Relaxed crystal structures

Zr3Sn (Cmcm), relaxed in r2SCAN:
{"group": "Cmcm", "cell": {"a": 6.117, "b": 11.31, "c": 5.152}, "sites": [["Sn", "4c", 0, 0.3335, 0.25], ["Zr", "4c", 0, 0.8156, 0.25], ["Zr", "8g", 0.2457, 0.0737, 0.25]]}

Zr2Sn (P63/mmc), relaxed in r2SCAN:
{"group": "P6_3/mmc", "cell": {"a": 5.06, "c": 5.977}, "sites": [["Zr", "2a", 0, 0, 0], ["Zr", "2d", "1/3", "2/3", 0.75], ["Sn", "2c", "1/3", "2/3", 0.25]]}

Cu2ZrSn (P63/mmc), relaxed in LDA:
{"group": "P6_3/mmc", "cell": {"a": 4.235, "c": 8.231}, "sites": [["Zr", "2c", "1/3", "2/3", 0.25], ["Sn", "2a", 0, 0, 0], ["Cu", "4f", "1/3", "2/3", 0.6023]]}

Zr5Sn (Cmmm), relaxed in r2SCAN:
{"group": "Cmmm", "cell": {"a": 4.399, "b": 14.215, "c": 4.361}, "sites": [["Sn", "2a", 0, 0, 0], ["Zr", "2c", 0.5, 0, 0.5], ["Zr", "4i", 0, 0.3319, 0], ["Zr", "4j", 0, 0.1667, 0.5]]}

Zr3Cu2 (I4/mmm), relaxed in LDA:
{"group": "I4/mmm", "cell": {"a": 3.152, "c": 17.472}, "sites": [["Zr", "2a", 0, 0, 0], ["Zr", "4e", 0, 0, 0.1899], ["Cu", "4e", 0, 0, 0.4045]]}

Zr3Cu (P4/mmm), relaxed in LDA:
{"group": "P4/mmm", "cell": {"a": 3.121, "c": 7.78}, "sites": [["Cu", "1a", 0, 0, 0], ["Zr", "2h", 0.5, 0.5, 0.2195], ["Zr", "1b", 0, 0, 0.5]]}

Zr3Sn (I4/mmm), relaxed in r2SCAN:
{"group": "I4/mmm", "cell": {"a": 4.364, "c": 18.806}, "sites": [["Sn", "4e", 0, 0, 0.1248], ["Zr", "4c", 0, 0.5, 0], ["Zr", "4d", 0, 0.5, 0.25], ["Zr", "4e", 0, 0, 0.3768]]}

Zr7Sn (P4/mmm), relaxed in LDA:
{"group": "P4/mmm", "cell": {"a": 4.307, "c": 9.208}, "sites": [["Sn", "1a", 0, 0, 0], ["Zr", "1c", 0.5, 0.5, 0], ["Zr", "4i", 0, 0.5, 0.2524], ["Zr", "1b", 0, 0, 0.5], ["Zr", "1d", 0.5, 0.5, 0.5]]}

Zr7Sn (I4/mmm), relaxed in LDA:
{"group": "I4/mmm", "cell": {"a": 4.357, "c": 18.025}, "sites": [["Sn", "2a", 0, 0, 0], ["Zr", "2b", 0, 0, 0.5], ["Zr", "8g", 0, 0.5, 0.1247], ["Zr", "4e", 0, 0, 0.2514]]}

Zr7Sn (P4/mmm), relaxed in r2SCAN:
{"group": "P4/mmm", "cell": {"a": 4.411, "c": 9.431}, "sites": [["Sn", "1a", 0, 0, 0], ["Zr", "1c", 0.5, 0.5, 0], ["Zr", "4i", 0, 0.5, 0.2538], ["Zr", "1b", 0, 0, 0.5], ["Zr", "1d", 0.5, 0.5, 0.5]]}
